Relaxed structures from a DFT study of an interstitial O2 molecule in amorphous In2O3

They can include metastable forms and reference structures, such as a clean host or a free molecule. Learned potentials proposed many of the starting structures, and made any amorphous part.

A periodic cell (In72O110, net moment 2 μB), relaxed in r2SCAN:
182
Lattice="13.4625 0 0 0 13.4625 0 0 0 13.4625" pbc="T T T"
In 5.361 3.265 0.02
O 4.007 8.355 0.081
In 0.643 2.944 0.234
O 11.721 6.896 0.245
O 7.288 7.127 0.297
O 12.462 9.527 0.294
O 3.117 11.364 0.398
In 6.939 13.44 0.418
O 12.505 4.251 0.748
O 9.566 4.569 0.661
O 1.074 7.126 0.702
In 4.879 10.315 0.747
In 12.418 0.131 0.846
In 5.335 6.686 0.832
In 8.361 10.664 0.801
O 5.378 1.286 0.882
O 10.863 1.654 0.94
O 8.158 1.597 1.149
O 0.287 11.952 1.099
In 10.796 8.4 1.276
O 6.59 4.209 1.43
O 2.404 3.382 1.476
O 2.94 0.382 1.605
In 8.168 5.816 1.635
O 3.434 6.224 1.641
O 5.75 12.039 1.696
In 12.924 6.085 1.8
O 8.363 12.419 1.849
In 2.614 8.19 1.894
O 13.46 1.823 1.956
In 2.138 11.918 2.232
In 9.664 0.449 2.328
In 12.948 10.182 2.313
In 11.653 2.941 2.465
O 1.564 9.894 2.47
O 9.62 7.17 2.556
O 4.597 9.204 2.564
In 7.781 2.935 2.703
O 7.749 9.802 2.748
O 10.679 10.041 2.673
In 4.764 0.298 2.758
O 6.246 6.489 2.791
O 12.669 8.03 2.825
In 1.925 1.787 2.881
O 11.518 13.083 2.869
In 2.754 4.796 2.969
O 0.885 5.688 3.252
O 11.833 4.843 3.422
O 9.741 2.218 3.481
In 6.336 8.4 3.529
O 8.33 4.849 3.588
In 7.046 11.684 3.556
O 1.297 13.362 3.627
O 3.66 11.819 3.722
O 6.486 0.215 3.852
O 6.253 2.954 4.05
O 2.552 7.963 4.097
In 9.522 8.722 4.088
O 3.603 1.319 4.299
In 10.104 5.574 4.347
O 12.918 11.172 4.28
In 10.809 11.545 4.302
O 1.834 3.354 4.363
In 6.28 5.024 4.424
In 0.485 7.647 4.408
In 12.955 0.145 4.518
O 12.41 2.237 4.495
O 4.137 4.959 4.51
In 3.812 9.784 4.533
O 8.855 12.333 4.523
In 0.04 4.353 4.806
O 7.798 7.975 4.977
O 5.888 10.594 5.142
In 2.785 12.999 5.201
O 10.717 7.282 5.251
O 5.016 8.018 5.283
In 6.662 1.506 5.486
O 10.2 10.037 5.64
In 10.612 1.992 5.665
In 3.398 6.598 5.655
O 1.103 6.198 5.796
O 11.294 13.23 5.77
In 3.291 2.997 5.871
O 10.34 4.176 5.969
O 2.436 10.385 6.032
O 13.239 8.722 6.137
O 8.57 1.97 6.226
In 0.32 10.776 6.183
O 0.917 12.836 6.237
O 6.811 4.695 6.449
In 6.677 8.778 6.523
In 8.631 12.298 6.542
O 5.075 2.247 6.746
O 13.099 4.084 6.754
In 11.168 8.577 6.823
O 6.734 13.285 6.827
O 3.904 12.855 6.976
O 1.956 1.921 7.118
O 3.749 4.838 7.136
In 8.586 3.91 7.2
In 5.628 11.498 7.192
O 2.915 7.532 7.448
O 7.644 10.588 7.425
In 11.495 5.03 7.632
In 0.684 7.222 7.617
O 11.529 1.739 7.689
O 4.952 9.633 7.874
In 5.493 3.994 8.011
In 2.877 9.632 7.954
O 12.702 11.095 7.992
In 11.76 13.059 7.978
In 2.017 13.381 8.041
In 0.145 2.532 8.06
O 12.098 6.998 8.106
O 9.872 12.207 8.121
O 9.563 5.552 8.181
O 6.951 7.678 8.211
In 5.202 0.686 8.29
O 10.106 8.734 8.615
O 0.146 0.356 8.857
O 1.166 5.601 8.888
In 3.15 5.984 8.911
O 1.165 8.855 8.863
O 8.969 2.86 8.992
O 7.95 0.433 9.067
In 9.11 10.469 9.103
O 2.225 11.421 9.079
O 12.231 3.906 9.295
O 5.529 12.231 9.285
O 5.84 2.296 9.355
O 6.899 4.827 9.387
In 8.211 6.521 9.37
O 3.407 0.712 9.482
In 5.787 8.671 9.64
In 10.796 2.486 9.811
In 0.233 10.419 9.796
O 4.081 4.368 9.898
O 8.001 12.968 9.851
In 11.235 7.544 10.005
O 1.069 2.665 10.055
O 4.259 7.249 10.156
O 11.338 0.593 10.448
In 3.122 2.575 10.447
In 7.516 2.813 10.428
O 7.537 9.77 10.422
In 3.736 12.137 10.437
In 0.325 4.735 10.531
O 10.081 11.233 10.793
In 0.033 0.448 10.915
O 6.761 7.178 10.939
O 4.539 10.062 10.882
In 5.615 5.424 11.037
O 9.501 7.021 11.048
O 12.304 9.066 10.951
O 12.423 6.195 11.251
O 13.157 11.786 11.332
In 6.474 11.271 11.399
In 3.199 8.51 11.548
O 1.829 6.905 11.562
In 9.795 13.134 11.643
O 8.591 1.431 11.715
O 10.552 3.523 11.667
O 2.226 13.01 11.724
O 1.433 9.612 11.774
O 6.732 3.826 12.012
O 5.163 12.714 12.122
In 8.049 8.267 12.152
In 11.419 10.6 12.245
O 3.821 2.285 12.347
O 1.38 4.225 12.273
In 0.038 7.918 12.408
O 8.004 12.217 12.582
In 11.082 5.217 12.688
O 0.055 1.164 12.798
In 1.282 11.404 12.761
O 4.543 5.296 12.869
In 3.675 0.344 13.123
In 9.379 2.681 13.203
In 2.458 5.73 13.172
O 9.586 9.337 13.241
O 6.667 9.916 13.161
O 10.947 12.427 13.275

A periodic cell (In72O110, net moment 2 μB), relaxed in HSE06:
182
Lattice="13.4625 0 0 0 13.4625 0 0 0 13.4625" pbc="T T T"
O 4.009 8.353 0.097
In 0.636 2.943 0.244
O 11.729 6.885 0.284
O 7.272 7.112 0.278
O 12.426 9.521 0.299
O 3.118 11.341 0.424
In 6.955 13.436 0.476
O 9.553 4.569 0.617
O 1.07 7.132 0.719
In 12.437 0.124 0.847
O 12.524 4.251 0.814
In 5.325 6.679 0.822
In 4.869 10.311 0.789
In 8.322 10.652 0.821
O 5.389 1.28 0.87
O 10.892 1.651 0.966
O 8.191 1.592 1.135
O 0.29 11.94 1.082
In 10.767 8.401 1.251
O 6.611 4.189 1.404
O 2.381 3.372 1.499
O 2.952 0.37 1.599
In 8.171 5.816 1.61
O 3.426 6.217 1.634
O 5.754 12.042 1.708
In 12.938 6.103 1.837
In 2.611 8.185 1.902
O 8.382 12.412 1.863
O 0.009 1.804 1.952
In 2.125 11.91 2.232
In 9.686 0.444 2.321
In 12.94 10.154 2.318
O 1.55 9.886 2.45
In 11.687 2.913 2.509
O 9.605 7.18 2.529
O 4.592 9.199 2.584
In 7.813 2.941 2.676
O 7.699 9.813 2.739
O 10.681 10.009 2.683
In 4.757 0.287 2.755
O 6.248 6.479 2.777
In 1.927 1.776 2.881
O 12.688 8.023 2.864
O 11.513 13.056 2.867
In 2.751 4.793 2.97
O 0.895 5.686 3.274
O 9.744 2.206 3.472
O 11.851 4.818 3.457
In 6.328 8.381 3.526
O 8.343 4.854 3.56
In 7.045 11.679 3.581
O 1.287 13.357 3.619
O 3.631 11.806 3.727
O 6.46 0.196 3.863
O 6.299 2.937 4.027
O 2.554 7.969 4.098
In 9.532 8.685 4.085
O 3.585 1.307 4.281
O 12.911 11.158 4.283
In 10.802 11.52 4.308
O 1.84 3.355 4.372
In 6.28 4.992 4.397
In 10.111 5.523 4.358
In 0.506 7.66 4.43
In 12.948 0.116 4.51
O 12.405 2.199 4.504
O 4.146 4.997 4.486
In 3.816 9.789 4.546
O 8.849 12.287 4.555
In 0.066 4.373 4.834
O 7.784 8.028 4.971
O 5.87 10.618 5.168
In 2.776 13.001 5.191
O 10.676 7.239 5.254
O 5.014 8.039 5.283
In 6.676 1.501 5.479
In 3.407 6.61 5.649
O 10.226 9.991 5.615
In 10.622 1.974 5.684
O 1.101 6.211 5.81
O 11.3 13.214 5.765
In 3.264 2.975 5.887
O 10.344 4.149 5.98
O 2.418 10.353 6.031
O 13.226 8.719 6.146
O 8.578 1.972 6.228
In 0.316 10.771 6.185
O 0.926 12.825 6.229
O 6.82 4.667 6.419
In 6.667 8.812 6.517
In 8.611 12.286 6.562
O 5.062 2.245 6.706
O 13.083 4.087 6.762
In 11.158 8.535 6.807
O 6.733 13.291 6.823
O 3.88 12.867 6.962
O 1.927 1.915 7.115
O 3.753 4.824 7.121
In 8.59 3.907 7.196
In 5.615 11.517 7.202
O 2.918 7.524 7.441
O 7.636 10.597 7.443
In 11.475 5.025 7.645
In 0.68 7.228 7.627
O 11.541 1.718 7.694
In 2.878 9.63 7.945
O 4.941 9.652 7.879
In 5.501 3.99 7.978
O 12.748 11.138 8.004
In 11.764 13.055 7.967
In 2.002 13.382 8.041
In 0.135 2.537 8.069
O 9.539 5.591 8.122
O 12.095 6.984 8.115
O 9.88 12.187 8.113
O 6.956 7.726 8.206
In 5.171 0.703 8.263
O 10.168 8.786 8.608
O 1.164 8.876 8.836
O 0.151 0.376 8.888
O 1.175 5.655 8.925
In 3.16 5.974 8.889
O 8.044 0.442 9.039
O 9.01 2.942 9.021
In 9.11 10.464 9.116
O 2.236 11.428 9.079
O 5.916 2.296 9.263
O 12.214 3.908 9.293
In 8.188 6.529 9.335
O 5.5 12.27 9.25
O 6.874 4.854 9.361
O 3.397 0.746 9.469
In 5.775 8.679 9.636
In 10.804 2.485 9.847
In 0.25 10.419 9.795
O 7.963 13.012 9.824
O 4.083 4.359 9.881
O 1.083 2.747 10.026
In 11.238 7.564 10.009
O 4.238 7.255 10.143
In 3.102 2.589 10.45
In 7.522 2.836 10.404
O 7.517 9.793 10.434
In 3.739 12.154 10.421
O 11.323 0.586 10.456
In 0.308 4.752 10.525
O 10.06 11.235 10.816
In 13.445 0.407 10.934
O 6.736 7.183 10.926
O 4.54 10.056 10.873
In 5.595 5.432 11.018
O 9.462 7.091 10.969
O 12.318 9.068 10.961
O 12.409 6.204 11.269
O 13.172 11.766 11.335
In 6.449 11.25 11.45
O 1.832 6.935 11.6
In 3.211 8.516 11.562
O 8.654 1.473 11.675
O 10.681 3.487 11.723
O 2.241 13.001 11.736
In 9.783 13.13 11.657
O 1.445 9.617 11.783
O 6.69 3.822 11.961
In 8.032 8.257 12.135
O 5.125 12.699 12.088
In 11.429 10.612 12.239
O 3.821 2.288 12.339
O 1.324 4.262 12.305
In 0.046 7.927 12.421
O 7.974 12.244 12.596
O 0.055 1.171 12.789
In 11.162 5.176 12.753
In 1.312 11.403 12.762
O 4.536 5.297 12.863
In 3.686 0.351 13.116
In 9.44 2.663 13.202
In 2.451 5.74 13.175
O 6.639 9.924 13.185
O 9.538 9.336 13.252
O 10.974 12.445 13.251
In 5.378 3.261 13.459

A periodic cell (In72O110, charge -1, net moment 1 μB), relaxed in r2SCAN:
182
Lattice="13.4625 0 0 0 13.4625 0 0 0 13.4625" pbc="T T T"
In 5.408 3.242 0.097
O 4.062 8.296 0.078
O 11.783 6.851 0.234
O 7.32 6.988 0.17
In 0.706 2.908 0.278
O 12.491 9.516 0.299
In 6.957 13.419 0.44
O 3.052 11.094 0.503
O 9.63 4.539 0.665
O 1.129 7.157 0.68
In 4.943 10.296 0.711
O 12.548 4.199 0.825
In 5.381 6.682 0.836
In 8.406 10.641 0.82
In 12.408 0.092 0.869
O 5.393 1.284 0.953
O 10.892 1.618 1.032
O 8.188 1.555 1.229
In 10.836 8.372 1.246
O 0.29 11.924 1.159
O 2.508 3.278 1.504
O 6.66 4.19 1.465
O 2.965 0.28 1.61
In 8.225 5.798 1.61
O 3.475 6.208 1.642
O 5.791 12 1.72
In 12.985 6.07 1.8
In 2.656 8.216 1.888
O 8.401 12.382 1.906
O 0.067 1.768 1.972
In 2.149 11.838 2.291
In 9.675 0.42 2.439
In 12.908 10.188 2.365
In 11.731 2.888 2.526
O 9.65 7.153 2.501
O 4.608 9.197 2.559
O 1.504 9.833 2.611
In 7.825 2.916 2.746
O 10.709 10.028 2.675
In 4.783 0.196 2.785
O 6.321 6.506 2.768
O 12.658 7.984 2.817
O 7.802 9.777 2.778
In 1.982 1.723 2.923
O 11.536 13.033 2.918
In 2.831 4.745 2.954
O 0.964 5.641 3.197
O 11.893 4.8 3.475
In 6.348 8.414 3.54
O 9.786 2.221 3.555
O 8.375 4.844 3.59
In 7.135 11.675 3.618
O 1.343 13.315 3.68
O 3.683 11.786 3.768
O 6.507 0.205 3.891
O 6.305 2.988 4.096
O 2.602 7.923 4.086
In 9.541 8.649 4.052
O 3.663 1.272 4.336
O 1.912 3.339 4.382
In 6.365 5.066 4.448
In 10.148 5.466 4.396
In 0.528 7.67 4.361
O 12.914 11.175 4.376
In 10.794 11.514 4.407
O 12.492 2.18 4.512
O 4.224 4.954 4.494
In 12.991 0.059 4.57
In 3.836 9.757 4.586
O 8.893 12.398 4.617
In 0.12 4.359 4.821
O 7.814 7.92 4.977
O 5.929 10.582 5.117
O 10.701 7.195 5.25
O 5.062 8.01 5.282
In 2.812 12.958 5.265
In 6.601 1.53 5.508
In 3.449 6.575 5.603
O 10.208 9.927 5.603
In 10.715 1.964 5.702
O 1.038 6.168 5.726
O 11.315 13.239 5.839
In 3.344 2.965 5.91
O 10.326 4.081 6.036
O 13.204 8.707 6.08
O 2.48 10.365 6.1
O 8.637 1.694 6.28
In 0.363 10.732 6.285
O 0.946 12.804 6.309
O 6.912 4.625 6.476
In 6.769 8.863 6.502
In 8.673 12.829 6.642
O 13.124 4.036 6.762
In 11.144 8.504 6.804
O 5.121 2.283 6.852
O 6.655 13.37 6.89
O 3.935 12.869 7.024
O 2.018 1.867 7.111
O 3.772 4.862 7.148
In 5.672 11.53 7.188
In 8.629 3.795 7.311
O 2.826 7.528 7.29
O 7.689 10.698 7.372
In 0.642 7.222 7.529
O 11.605 1.766 7.736
In 11.547 4.966 7.688
O 5.01 9.665 7.79
In 5.518 4.088 8.041
In 0.285 2.571 8.123
O 12.069 6.967 8.102
In 2.946 9.525 8.054
O 12.717 11.171 8.061
In 11.806 13.11 8.087
In 2.071 13.342 8.106
O 6.927 7.683 8.172
O 9.872 12.345 8.178
O 9.619 5.454 8.263
In 5.266 0.659 8.434
O 10.085 8.75 8.584
O 1.051 8.912 8.688
O 1.183 5.705 8.858
In 3.159 6.139 8.9
O 0.246 0.45 8.967
O 8.993 2.694 9.034
In 9.093 10.54 9.016
O 2.24 11.366 9.152
In 8.201 6.543 9.286
O 5.464 12.124 9.334
O 12.337 3.871 9.361
O 7.033 4.75 9.394
O 5.57 2.421 9.526
O 7.373 0.471 9.569
O 3.432 0.652 9.575
In 5.798 8.785 9.598
O 3.881 7.936 9.713
In 10.867 2.464 9.839
In 0.24 10.386 9.818
O 1.407 2.945 9.937
O 4.194 4.675 9.951
In 11.197 7.549 9.999
O 8.004 12.87 10.011
O 11.367 0.522 10.404
In 3.421 2.655 10.352
O 7.542 9.768 10.398
In 7.51 2.553 10.452
In 0.459 4.805 10.534
In 3.722 12.095 10.528
O 10.101 11.155 10.755
O 6.548 7.205 10.897
In 0.009 0.32 10.998
O 9.391 7.086 10.962
O 12.307 9.026 10.957
In 5.857 5.275 11.141
O 4.619 10.172 11.106
O 12.431 6.187 11.232
In 6.541 11.37 11.332
O 13.177 11.718 11.384
O 1.94 6.874 11.529
In 3.236 8.581 11.589
In 9.752 13.07 11.554
O 10.654 3.427 11.721
O 1.419 9.573 11.754
O 8.633 1.377 11.855
O 2.251 12.942 11.858
O 6.838 3.654 12.06
In 7.976 8.292 12.101
O 5.251 12.787 12.24
O 3.865 2.359 12.348
In 11.392 10.556 12.252
O 1.303 4.309 12.394
In 0.058 7.879 12.391
In 11.219 5.109 12.732
O 8.043 12.158 12.651
O 0.04 1.167 12.811
In 1.275 11.319 12.837
O 4.633 5.249 12.895
In 3.706 0.436 13.13
In 2.541 5.747 13.17
O 9.604 9.299 13.229
O 6.734 9.866 13.177
O 10.973 12.422 13.219
In 9.43 2.636 13.268

A periodic cell (In72O110, charge -1, net moment 1 μB), relaxed in HSE06:
182
Lattice="13.4625 0 0 0 13.4625 0 0 0 13.4625" pbc="T T T"
In 5.438 3.242 0.067
O 4.067 8.3 0.093
O 7.307 7.008 0.179
In 0.687 2.917 0.278
O 11.791 6.852 0.262
O 12.459 9.514 0.306
O 3.061 11.076 0.534
In 6.941 13.404 0.472
O 9.614 4.55 0.608
O 1.126 7.16 0.699
In 5.373 6.676 0.828
In 4.941 10.292 0.762
In 8.373 10.638 0.837
In 12.44 0.09 0.866
O 12.558 4.211 0.868
O 5.405 1.301 0.965
O 10.927 1.625 1.031
O 0.301 11.912 1.141
O 8.213 1.548 1.18
In 10.811 8.381 1.222
O 6.688 4.179 1.435
O 2.465 3.286 1.521
O 2.98 0.276 1.609
In 8.23 5.802 1.589
O 3.466 6.2 1.633
O 5.785 12.007 1.742
In 12.994 6.09 1.825
In 2.655 8.211 1.896
O 8.405 12.379 1.93
O 0.069 1.758 1.962
In 2.142 11.833 2.294
In 9.7 0.418 2.38
In 12.905 10.163 2.366
O 9.629 7.179 2.469
In 11.753 2.867 2.556
O 4.606 9.189 2.583
O 1.497 9.828 2.598
In 7.859 2.913 2.7
O 10.712 10.005 2.68
In 4.777 0.2 2.791
O 6.317 6.491 2.761
O 7.751 9.789 2.768
In 1.977 1.722 2.915
O 12.674 7.979 2.853
O 11.526 13.013 2.903
In 2.815 4.751 2.957
O 0.961 5.645 3.22
O 9.779 2.197 3.521
O 11.9 4.773 3.508
In 6.344 8.39 3.54
O 8.391 4.843 3.562
In 7.13 11.668 3.642
O 1.332 13.318 3.666
O 3.653 11.776 3.78
O 6.469 0.172 3.923
In 9.55 8.622 4.047
O 6.35 2.953 4.056
O 2.603 7.922 4.091
O 3.635 1.273 4.32
O 1.908 3.344 4.391
In 6.359 5.012 4.404
In 10.151 5.416 4.417
In 0.544 7.682 4.385
O 12.904 11.167 4.372
In 10.781 11.501 4.404
In 12.981 0.035 4.55
O 12.468 2.137 4.513
O 4.226 4.987 4.469
In 3.84 9.763 4.599
O 8.874 12.337 4.667
In 0.134 4.383 4.846
O 7.805 7.983 4.976
O 5.91 10.606 5.159
O 10.655 7.159 5.256
O 5.06 8.034 5.289
In 2.803 12.973 5.253
In 6.624 1.523 5.501
In 3.469 6.59 5.603
O 10.237 9.891 5.578
In 10.71 1.926 5.713
O 1.023 6.185 5.747
O 11.328 13.219 5.827
In 3.311 2.945 5.924
O 10.329 4.044 6.041
O 13.199 8.708 6.098
O 2.461 10.321 6.102
O 8.638 1.689 6.285
In 0.359 10.733 6.277
O 0.959 12.793 6.294
O 6.909 4.586 6.435
In 6.761 8.9 6.502
In 8.633 12.765 6.671
O 5.109 2.28 6.808
O 13.109 4.034 6.768
In 11.139 8.473 6.789
O 6.642 13.377 6.899
O 3.91 12.874 7.014
O 1.988 1.862 7.113
O 3.772 4.85 7.134
In 5.649 11.543 7.208
In 8.625 3.792 7.29
O 2.838 7.512 7.3
O 7.68 10.72 7.403
In 0.64 7.229 7.548
O 11.603 1.743 7.737
In 11.531 4.96 7.696
O 4.999 9.679 7.817
In 5.515 4.075 8.004
In 2.943 9.518 8.043
In 0.266 2.564 8.127
O 12.064 6.954 8.107
O 12.763 11.2 8.067
In 11.802 13.101 8.062
In 2.05 13.338 8.104
O 9.594 5.473 8.206
O 6.969 7.747 8.178
O 9.882 12.323 8.17
In 5.235 0.672 8.407
O 10.152 8.801 8.582
O 1.069 8.913 8.7
O 1.184 5.75 8.901
In 3.162 6.128 8.895
O 0.24 0.457 8.984
O 8.996 2.762 9.047
In 9.101 10.536 9.039
O 2.247 11.37 9.145
In 8.192 6.538 9.267
O 5.445 12.166 9.321
O 12.316 3.864 9.353
O 6.99 4.786 9.352
O 5.581 2.423 9.478
O 7.385 0.457 9.574
O 3.416 0.674 9.554
In 5.8 8.785 9.604
O 3.907 7.896 9.746
In 0.264 10.393 9.816
In 10.848 2.465 9.858
O 1.408 2.985 9.913
O 4.175 4.658 9.943
In 11.21 7.576 10.002
O 7.98 12.878 10.043
O 11.341 0.527 10.402
In 7.498 2.548 10.425
In 3.404 2.654 10.352
O 7.53 9.784 10.419
In 0.433 4.802 10.53
In 3.728 12.101 10.504
O 10.1 11.158 10.778
O 9.383 7.128 10.911
O 6.558 7.198 10.893
In 13.393 0.313 10.999
O 12.329 9.035 10.969
In 5.828 5.282 11.109
O 4.617 10.181 11.084
O 12.429 6.199 11.245
In 6.532 11.352 11.388
O 13.21 11.718 11.382
O 1.943 6.907 11.575
In 3.248 8.59 11.598
In 9.741 13.068 11.564
O 8.715 1.432 11.787
O 10.768 3.415 11.752
O 1.437 9.586 11.772
O 2.326 12.919 11.874
O 6.807 3.66 12.001
In 7.971 8.288 12.096
O 3.89 2.349 12.334
In 11.414 10.576 12.251
O 5.297 12.803 12.271
O 1.275 4.326 12.401
In 0.075 7.889 12.402
O 8.048 12.176 12.68
O 0.079 1.157 12.803
In 11.26 5.11 12.764
In 1.319 11.336 12.834
O 4.633 5.25 12.889
In 3.737 0.439 13.135
In 9.491 2.631 13.248
In 2.533 5.748 13.173
O 9.569 9.311 13.237
O 6.708 9.888 13.185
O 11.014 12.452 13.19

A periodic cell (In72O110, charge -2), relaxed in r2SCAN:
182
Lattice="13.4625 0 0 0 13.4625 0 0 0 13.4625" pbc="T T T"
In 5.455 3.234 0.048
O 7.347 6.922 0.127
O 4.071 8.272 0.068
O 11.79 6.843 0.237
In 0.703 2.903 0.277
O 12.512 9.513 0.322
O 3.027 10.998 0.539
In 6.974 13.399 0.454
O 9.643 4.518 0.647
O 1.146 7.154 0.676
In 4.961 10.295 0.681
O 12.555 4.194 0.84
In 5.405 6.673 0.799
In 12.399 0.088 0.874
O 5.405 1.289 0.94
In 8.411 10.617 0.868
O 10.895 1.619 1.056
O 8.198 1.544 1.235
O 0.291 11.924 1.172
In 10.854 8.367 1.264
O 6.693 4.183 1.423
O 2.502 3.269 1.499
O 2.973 0.257 1.597
In 8.25 5.789 1.598
O 3.493 6.194 1.619
O 5.794 11.996 1.721
In 12.995 6.071 1.8
In 2.668 8.226 1.872
O 0.069 1.76 1.975
O 8.418 12.368 1.963
In 2.151 11.82 2.299
In 12.889 10.208 2.396
In 9.676 0.425 2.463
In 11.732 2.896 2.534
O 9.652 7.153 2.505
O 4.601 9.203 2.552
In 7.816 2.911 2.736
O 6.333 6.517 2.742
O 1.484 9.822 2.662
O 10.707 10.035 2.691
In 4.79 0.184 2.773
O 12.652 7.978 2.819
O 7.818 9.785 2.839
In 1.993 1.716 2.912
In 2.836 4.745 2.942
O 11.533 13.03 2.929
O 0.968 5.633 3.194
O 11.883 4.811 3.482
In 6.34 8.42 3.536
O 9.773 2.224 3.579
O 8.381 4.84 3.574
In 7.165 11.704 3.672
O 1.345 13.313 3.676
O 6.535 0.253 3.844
O 3.682 11.786 3.774
O 6.277 3.018 4.059
O 2.607 7.904 4.071
In 9.53 8.65 4.057
O 3.667 1.268 4.324
O 1.913 3.336 4.376
In 6.368 5.092 4.425
In 10.138 5.465 4.415
In 0.533 7.687 4.356
O 12.888 11.189 4.4
O 12.483 2.208 4.516
O 4.225 4.97 4.478
In 10.764 11.548 4.477
In 12.994 0.081 4.558
In 3.824 9.749 4.576
O 8.879 12.442 4.72
In 0.118 4.361 4.819
O 7.8 7.902 4.981
O 5.918 10.581 5.107
O 10.692 7.196 5.263
O 5.056 8.014 5.278
In 2.806 12.965 5.266
In 6.58 1.573 5.481
In 3.446 6.574 5.603
O 10.191 9.915 5.607
In 10.688 1.98 5.715
O 1.027 6.176 5.718
O 11.348 13.287 5.832
In 3.332 2.966 5.912
O 10.299 4.087 6.062
O 13.194 8.713 6.079
O 2.472 10.351 6.095
O 8.598 1.728 6.332
In 0.363 10.738 6.286
O 0.945 12.815 6.314
O 6.902 4.629 6.433
In 6.771 8.886 6.497
O 5.107 2.298 6.842
O 13.112 4.053 6.764
In 11.123 8.509 6.821
In 8.592 12.931 6.772
O 6.556 13.364 6.779
O 3.902 12.869 7.029
O 2 1.877 7.111
O 3.743 4.87 7.134
In 5.621 11.524 7.163
O 2.818 7.528 7.289
In 8.596 3.861 7.372
O 7.641 10.726 7.392
In 0.635 7.227 7.523
O 11.592 1.78 7.747
In 11.538 4.984 7.697
O 4.989 9.662 7.787
In 5.502 4.105 8.009
In 0.278 2.588 8.127
O 12.069 6.987 8.115
In 2.934 9.523 8.061
O 12.747 11.179 8.068
O 9.951 12.27 8.079
In 11.828 13.116 8.062
In 2.077 13.356 8.118
O 9.622 5.537 8.24
O 6.919 7.734 8.175
In 5.342 0.637 8.465
O 10.057 8.774 8.596
O 1.046 8.904 8.699
O 1.179 5.715 8.856
In 3.155 6.155 8.912
O 0.247 0.467 8.98
In 9.056 10.597 9.033
O 8.994 2.823 9.118
O 2.229 11.365 9.163
O 7.527 0.401 9.326
O 7.012 4.831 9.285
In 8.198 6.605 9.283
O 5.421 12.104 9.31
O 12.331 3.882 9.364
O 5.561 2.44 9.5
O 3.454 0.651 9.577
In 5.795 8.815 9.616
O 3.87 7.967 9.707
In 10.866 2.459 9.839
In 0.24 10.382 9.826
O 1.416 2.97 9.926
O 4.195 4.683 9.938
In 11.182 7.576 10.006
O 8.001 12.682 10.051
In 3.429 2.658 10.326
O 11.33 0.498 10.38
In 7.485 2.29 10.428
O 7.533 9.767 10.435
In 0.46 4.815 10.535
In 3.712 12.084 10.539
O 10.158 11.092 10.752
O 6.541 7.201 10.893
In 13.4 0.307 11.003
O 9.388 7.098 10.974
O 12.325 9.017 10.975
In 5.916 5.229 11.09
O 4.637 10.19 11.149
O 12.425 6.184 11.234
In 6.595 11.492 11.235
O 13.188 11.711 11.397
O 1.954 6.867 11.52
In 9.7 12.994 11.505
In 3.245 8.589 11.593
O 10.732 3.362 11.758
O 1.424 9.569 11.759
O 8.618 1.292 11.907
O 2.281 12.923 11.893
O 6.862 3.567 11.971
In 7.966 8.308 12.113
O 5.276 12.809 12.245
O 3.869 2.376 12.329
In 11.401 10.543 12.288
O 1.293 4.318 12.403
In 0.068 7.869 12.394
In 11.231 5.093 12.733
O 8.054 12.087 12.725
O 0.045 1.157 12.811
O 4.672 5.231 12.856
In 1.279 11.314 12.85
In 3.727 0.462 13.121
In 2.572 5.737 13.152
O 10.986 12.435 13.196
In 9.44 2.607 13.257
O 9.625 9.293 13.254
O 6.761 9.774 13.274
